Relaxed crystal structures

SrPtTeO6 (P312), relaxed in r2SCANh:
{"group": "P312", "cell": {"a": 5.209, "c": 5.403}, "sites": [["Sr", "1a", 0, 0, 0], ["Pt", "1d", "1/3", "2/3", 0.5], ["Te", "1f", "2/3", "1/3", 0.5], ["O", "6l", 0.3736, 0.0105, 0.6985]]}

Sr8Pt7ZrTe8O48 (P312), relaxed in r2SCANh:
{"group": "P312", "cell": {"a": 10.468, "c": 10.751}, "sites": [["Sr", "2g", 0, 0, 0.2481], ["Sr", "6l", 0.0013, 0.4993, 0.2502], ["Pt", "1c", "1/3", "2/3", 0], ["Pt", "3j", 0.8332, 0.1668, 0], ["Pt", "3k", 0.8329, 0.1671, 0.5], ["Zr", "1d", "1/3", "2/3", 0.5], ["Te", "1e", "2/3", "1/3", 0], ["Te", "1f", "2/3", "1/3", 0.5], ["Te", "3j", 0.1668, 0.8332, 0], ["Te", "3k", 0.1635, 0.8365, 0.5], ["O", "6l", 0.0016, 0.1809, 0.4015], ["O", "6l", 0.0043, 0.3201, 0.596], ["O", "6l", 0.0053, 0.1876, 0.9007], ["O", "6l", 0.0052, 0.3179, 0.0995], ["O", "6l", 0.1818, 0.4949, 0.9008], ["O", "6l", 0.1874, 0.4843, 0.3934], ["O", "6l", 0.5053, 0.1868, 0.9006], ["O", "6l", 0.5057, 0.1875, 0.4004]]}

Sr8Pt7GeTe8O48 (P312), relaxed in r2SCANh:
{"group": "P312", "cell": {"a": 10.383, "c": 10.802}, "sites": [["Sr", "2g", 0, 0, 0.2514], ["Sr", "6l", 0.0035, 0.5, 0.2507], ["Pt", "1c", "1/3", "2/3", 0], ["Pt", "3j", 0.8332, 0.1668, 0], ["Pt", "3k", 0.8335, 0.1665, 0.5], ["Ge", "1d", "1/3", "2/3", 0.5], ["Te", "1e", "2/3", "1/3", 0], ["Te", "1f", "2/3", "1/3", 0.5], ["Te", "3j", 0.1665, 0.8335, 0], ["Te", "3k", 0.1696, 0.8304, 0.5], ["O", "6l", 0.0052, 0.1865, 0.9004], ["O", "6l", 0.0052, 0.3185, 0.0994], ["O", "6l", 0.0055, 0.3223, 0.5965], ["O", "6l", 0.0077, 0.1905, 0.4002], ["O", "6l", 0.1815, 0.4946, 0.9006], ["O", "6l", 0.1957, 0.5041, 0.3999], ["O", "6l", 0.505, 0.1859, 0.4008], ["O", "6l", 0.5052, 0.186, 0.9005]]}

Sr8Pt8PoTe7O48 (P312), relaxed in r2SCANh:
{"group": "P312", "cell": {"a": 10.453, "c": 10.795}, "sites": [["Sr", "2g", 0, 0, 0.2504], ["Sr", "6l", 0.0025, 0.5004, 0.251], ["Pt", "1c", "1/3", "2/3", 0], ["Pt", "1d", "1/3", "2/3", 0.5], ["Pt", "3j", 0.8357, 0.1643, 0], ["Pt", "3k", 0.8332, 0.1668, 0.5], ["Po", "1e", "2/3", "1/3", 0], ["Te", "1f", "2/3", "1/3", 0.5], ["Te", "3j", 0.1669, 0.8331, 0], ["Te", "3k", 0.1665, 0.8335, 0.5], ["O", "6l", 0.0052, 0.1872, 0.4008], ["O", "6l", 0.0055, 0.3179, 0.0988], ["O", "6l", 0.0053, 0.3185, 0.5989], ["O", "6l", 0.0076, 0.1867, 0.9002], ["O", "6l", 0.1824, 0.4948, 0.4008], ["O", "6l", 0.1823, 0.4951, 0.9005], ["O", "6l", 0.4924, 0.1787, 0.8966], ["O", "6l", 0.5053, 0.1869, 0.4009]]}

Sr8Pt8Te9O47 (P1), no spin, relaxed in r2SCANh:
{"group": "P1", "cell": {"a": 10.48, "b": 10.494, "c": 10.923, "alpha": 88.83, "beta": 88.47, "gamma": 120.21}, "sites": [["Sr", "1a", 0, 0, 0], ["Sr", "1a", 0.4832, -0.0162, -0.0046], ["Sr", "1a", -0.0089, 0.4834, -0.0027], ["Sr", "1a", 0.4868, 0.4845, -0.0006], ["Sr", "1a", -0.029, -0.0304, 0.4944], ["Sr", "1a", 0.4839, -0.0227, 0.4953], ["Sr", "1a", -0.0251, 0.4759, 0.4945], ["Sr", "1a", 0.5559, 0.5554, 0.5075], ["Pt", "1a", 0.1416, 0.3172, 0.245], ["Pt", "1a", 0.6468, 0.3065, 0.2414], ["Pt", "1a", 0.142, 0.8066, 0.2404], ["Pt", "1a", 0.6439, 0.8074, 0.246], ["Pt", "1a", 0.1654, 0.3269, 0.7525], ["Pt", "1a", 0.6661, 0.3357, 0.7474], ["Pt", "1a", 0.1738, 0.8296, 0.7496], ["Pt", "1a", 0.6723, 0.8361, 0.7546], ["Te", "1a", 0.3137, 0.1366, 0.2465], ["Te", "1a", 0.8104, 0.1407, 0.2356], ["Te", "1a", 0.3123, 0.6489, 0.2418], ["Te", "1a", 0.8101, 0.6395, 0.2428], ["Te", "1a", 0.3327, 0.1622, 0.7533], ["Te", "1a", 0.8316, 0.1684, 0.7489], ["Te", "1a", 0.337, 0.6603, 0.7469], ["Te", "1a", 0.8419, 0.6703, 0.7575], ["Te", "1a", 0.2737, 0.2895, 0.4227], ["O", "1a", 0.1554, -0.0344, 0.3413], ["O", "1a", 0.6618, -0.0231, 0.3398], ["O", "1a", 0.1483, 0.487, 0.333], ["O", "1a", 0.664, 0.4725, 0.3431], ["O", "1a", 0.4766, 0.1397, 0.3342], ["O", "1a", 0.9629, 0.1543, 0.3374], ["O", "1a", 0.4637, 0.6575, 0.3462], ["O", "1a", 0.9673, 0.6509, 0.3399], ["O", "1a", 0.7973, 0.2859, 0.3346], ["O", "1a", 0.2927, 0.7903, 0.3384], ["O", "1a", 0.7837, 0.7738, 0.3502], ["O", "1a", 0.1909, -0.0076, 0.8544], ["O", "1a", 0.679, 0.0029, 0.8469], ["O", "1a", 0.1845, 0.4981, 0.8459], ["O", "1a", 0.6839, 0.5026, 0.8484], ["O", "1a", 0.4936, 0.1784, 0.8474], ["O", "1a", 0.9852, 0.1774, 0.85], ["O", "1a", 0.4935, 0.6743, 0.8481], ["O", "1a", 0.9968, 0.6732, 0.8495], ["O", "1a", 0.3081, 0.2998, 0.8542], ["O", "1a", 0.814, 0.3125, 0.8437], ["O", "1a", 0.3215, 0.8048, 0.8432], ["O", "1a", 0.8198, 0.8114, 0.8552], ["O", "1a", 0.4779, 0.2917, 0.1477], ["O", "1a", 0.9667, 0.2776, 0.1266], ["O", "1a", 0.4829, 0.7967, 0.1455], ["O", "1a", 0.9737, 0.7937, 0.1462], ["O", "1a", 0.2954, -0.0155, 0.142], ["O", "1a", 0.7992, -0.0214, 0.1449], ["O", "1a", 0.3036, 0.4909, 0.1486], ["O", "1a", 0.8003, 0.4859, 0.1429], ["O", "1a", 0.1755, 0.1695, 0.1541], ["O", "1a", 0.665, 0.1582, 0.1421], ["O", "1a", 0.1779, 0.6689, 0.1363], ["O", "1a", 0.6652, 0.657, 0.1503], ["O", "1a", 0.4951, 0.3194, 0.6535], ["O", "1a", 1.002, 0.3158, 0.6518], ["O", "1a", 0.5073, 0.8097, 0.6484], ["O", "1a", 1.0063, 0.8184, 0.657], ["O", "1a", 0.3274, 0.0088, 0.6529], ["O", "1a", 0.8238, 0.0113, 0.6538], ["O", "1a", 0.3291, 0.5018, 0.6533], ["O", "1a", 0.8214, 0.5152, 0.6505], ["O", "1a", 0.1774, 0.1662, 0.6663], ["O", "1a", 0.6935, 0.1902, 0.6466], ["O", "1a", 0.1993, 0.6844, 0.6461], ["O", "1a", 0.7116, 0.702, 0.656]]}

Sr8Pt7SnTe8O48 (P312), relaxed in r2SCANh:
{"group": "P312", "cell": {"a": 10.445, "c": 10.775}, "sites": [["Sr", "2g", 0, 0, 0.2491], ["Sr", "6l", 0.0009, 0.4996, 0.25], ["Pt", "1c", "1/3", "2/3", 0], ["Pt", "3j", 0.8333, 0.1667, 0], ["Pt", "3k", 0.8331, 0.1669, 0.5], ["Sn", "1d", "1/3", "2/3", 0.5], ["Te", "1e", "2/3", "1/3", 0], ["Te", "1f", "2/3", "1/3", 0.5], ["Te", "3j", 0.1667, 0.8333, 0], ["Te", "3k", 0.1651, 0.8349, 0.5], ["O", "6l", 0.0033, 0.1835, 0.4012], ["O", "6l", 0.0052, 0.1872, 0.9007], ["O", "6l", 0.0052, 0.3181, 0.0994], ["O", "6l", 0.0047, 0.3202, 0.5965], ["O", "6l", 0.1816, 0.4948, 0.9008], ["O", "6l", 0.1873, 0.4887, 0.3946], ["O", "6l", 0.5055, 0.1871, 0.4005], ["O", "6l", 0.5053, 0.1868, 0.9007]]}

Sr8Pt7TiTe8O48 (P312), relaxed in r2SCANh:
{"group": "P312", "cell": {"a": 10.415, "c": 10.773}, "sites": [["Sr", "2g", 0, 0, 0.25], ["Sr", "6l", 0.0039, 0.5002, 0.2509], ["Pt", "1c", "1/3", "2/3", 0], ["Pt", "3j", 0.8332, 0.1668, 0], ["Pt", "3k", 0.8332, 0.1668, 0.5], ["Ti", "1d", "1/3", "2/3", 0.5], ["Te", "1e", "2/3", "1/3", 0], ["Te", "1f", "2/3", "1/3", 0.5], ["Te", "3j", 0.1665, 0.8335, 0], ["Te", "3k", 0.1673, 0.8327, 0.5], ["O", "6l", 0.0054, 0.1869, 0.4006], ["O", "6l", 0.0052, 0.187, 0.9004], ["O", "6l", 0.0052, 0.3183, 0.0995], ["O", "6l", 0.0049, 0.3219, 0.5958], ["O", "6l", 0.1818, 0.4947, 0.9005], ["O", "6l", 0.1951, 0.497, 0.3972], ["O", "6l", 0.5052, 0.1864, 0.4006], ["O", "6l", 0.5052, 0.1861, 0.9005]]}

Sr8Pt8Te8SO47 (P1), relaxed in r2SCANh:
{"group": "P1", "cell": {"a": 10.427, "b": 10.472, "c": 10.849, "alpha": 90.73, "beta": 91.52, "gamma": 60.07}, "sites": [["Sr", "1a", 0, 0, 0], ["Sr", "1a", -0.0449, -0.0008, 0.509], ["Sr", "1a", 0.0017, 0.4987, -0.0032], ["Sr", "1a", -0.0007, 0.5035, 0.4983], ["Sr", "1a", 0.4913, -0.0013, 0.0002], ["Sr", "1a", 0.496, -0.0005, 0.4986], ["Sr", "1a", 0.4987, 0.5029, -0.0014], ["Sr", "1a", 0.503, 0.4976, 0.4985], ["Pt", "1a", 0.8364, 0.3359, 0.2449], ["Pt", "1a", 0.8268, 0.3298, 0.748], ["Pt", "1a", 0.8378, 0.834, 0.2483], ["Pt", "1a", 0.8224, 0.8337, 0.754], ["Pt", "1a", 0.3393, 0.3351, 0.2436], ["Pt", "1a", 0.3217, 0.3382, 0.7492], ["Pt", "1a", 0.3408, 0.8269, 0.2501], ["Pt", "1a", 0.3273, 0.8345, 0.7505], ["Te", "1a", 0.1697, 0.1742, 0.248], ["Te", "1a", 0.1605, 0.1662, 0.7499], ["Te", "1a", 0.1707, 0.6644, 0.2453], ["Te", "1a", 0.1575, 0.6711, 0.7481], ["Te", "1a", 0.6717, 0.1669, 0.2469], ["Te", "1a", 0.6537, 0.1682, 0.7558], ["Te", "1a", 0.6723, 0.6662, 0.242], ["Te", "1a", 0.6611, 0.6626, 0.7488], ["S", "1a", 0.2005, -0.0073, 0.3929], ["O", "1a", 0.3222, 0.1888, 0.3445], ["O", "1a", 0.0072, 0.3283, 0.3397], ["O", "1a", 0.1873, 0.3113, 0.144], ["O", "1a", 0.3124, 0.0047, 0.1553], ["O", "1a", 0.008, 0.1823, 0.1496], ["O", "1a", 0.1806, 0.0053, 0.8511], ["O", "1a", 0.3038, 0.1894, 0.851], ["O", "1a", -0.0003, 0.3124, 0.8469], ["O", "1a", 0.1704, 0.3135, 0.6501], ["O", "1a", 0.3125, 0.0059, 0.658], ["O", "1a", -0.0023, 0.1758, 0.6513], ["O", "1a", 0.1879, 0.5035, 0.3427], ["O", "1a", 0.3288, 0.6673, 0.3401], ["O", "1a", 0.0148, 0.8079, 0.348], ["O", "1a", 0.1824, 0.8132, 0.1511], ["O", "1a", 0.3102, 0.5077, 0.1414], ["O", "1a", 0.0039, 0.6839, 0.1474], ["O", "1a", 0.172, 0.5107, 0.845], ["O", "1a", 0.3077, 0.6831, 0.8471], ["O", "1a", -0.0009, 0.8149, 0.8495], ["O", "1a", 0.1683, 0.8195, 0.6516], ["O", "1a", 0.2994, 0.5093, 0.6476], ["O", "1a", -0.0098, 0.6903, 0.6497], ["O", "1a", 0.6925, 0.0067, 0.3512], ["O", "1a", 0.8178, 0.1868, 0.3462], ["O", "1a", 0.5124, 0.3149, 0.3437], ["O", "1a", 0.6845, 0.3111, 0.1464], ["O", "1a", 0.8176, 0.0052, 0.1513], ["O", "1a", 0.5091, 0.1797, 0.1481], ["O", "1a", 0.673, 0.0059, 0.8546], ["O", "1a", 0.8071, 0.1811, 0.8497], ["O", "1a", 0.4956, 0.3183, 0.8502], ["O", "1a", 0.6726, 0.3066, 0.6509], ["O", "1a", 0.7916, 0.0062, 0.6566], ["O", "1a", 0.4915, 0.1829, 0.6548], ["O", "1a", 0.6848, 0.5069, 0.3405], ["O", "1a", 0.8204, 0.6809, 0.3434], ["O", "1a", 0.5174, 0.8068, 0.3447], ["O", "1a", 0.684, 0.8159, 0.1479], ["O", "1a", 0.8166, 0.5045, 0.1446], ["O", "1a", 0.5117, 0.686, 0.1376], ["O", "1a", 0.6773, 0.5014, 0.8455], ["O", "1a", 0.8106, 0.6764, 0.8481], ["O", "1a", 0.5039, 0.8079, 0.8494], ["O", "1a", 0.6714, 0.8114, 0.6526], ["O", "1a", 0.8036, 0.5019, 0.6478], ["O", "1a", 0.4946, 0.6824, 0.6504]]}

Sr8Pt7HfTe8O48 (P312), relaxed in r2SCANh:
{"group": "P312", "cell": {"a": 10.462, "c": 10.755}, "sites": [["Sr", "2g", 0, 0, 0.2484], ["Sr", "6l", 0.0015, 0.4994, 0.2503], ["Pt", "1c", "1/3", "2/3", 0], ["Pt", "3j", 0.8332, 0.1668, 0], ["Pt", "3k", 0.8329, 0.1671, 0.5], ["Hf", "1d", "1/3", "2/3", 0.5], ["Te", "1e", "2/3", "1/3", 0], ["Te", "1f", "2/3", "1/3", 0.5], ["Te", "3j", 0.1667, 0.8333, 0], ["Te", "3k", 0.1639, 0.8361, 0.5], ["O", "6l", 0.002, 0.1816, 0.4014], ["O", "6l", 0.0044, 0.3203, 0.596], ["O", "6l", 0.0053, 0.1875, 0.9007], ["O", "6l", 0.0052, 0.318, 0.0995], ["O", "6l", 0.1818, 0.4949, 0.9008], ["O", "6l", 0.1882, 0.4858, 0.3938], ["O", "6l", 0.5053, 0.1867, 0.9006], ["O", "6l", 0.5056, 0.1874, 0.4004]]}

Sr8Pt8Te7SeO48 (P312), relaxed in r2SCANh:
{"group": "P312", "cell": {"a": 10.374, "c": 10.802}, "sites": [["Sr", "2g", 0, 0, 0.251], ["Sr", "6l", 0.5005, 0.0025, 0.2512], ["Pt", "1c", "1/3", "2/3", 0], ["Pt", "1d", "1/3", "2/3", 0.5], ["Pt", "3j", 0.8335, 0.1665, 0], ["Pt", "3k", 0.8297, 0.1703, 0.5], ["Te", "1e", "2/3", "1/3", 0], ["Te", "3j", 0.1668, 0.8332, 0], ["Te", "3k", 0.1662, 0.8338, 0.5], ["Se", "1f", "2/3", "1/3", 0.5], ["O", "6l", 0.0025, 0.1867, 0.4015], ["O", "6l", 0.0053, 0.1864, 0.9005], ["O", "6l", 0.0052, 0.3184, 0.0997], ["O", "6l", 0.0048, 0.3198, 0.5995], ["O", "6l", 0.181, 0.4943, 0.4007], ["O", "6l", 0.1807, 0.4948, 0.9006], ["O", "6l", 0.5051, 0.1868, 0.9004], ["O", "6l", 0.5167, 0.1951, 0.4052]]}
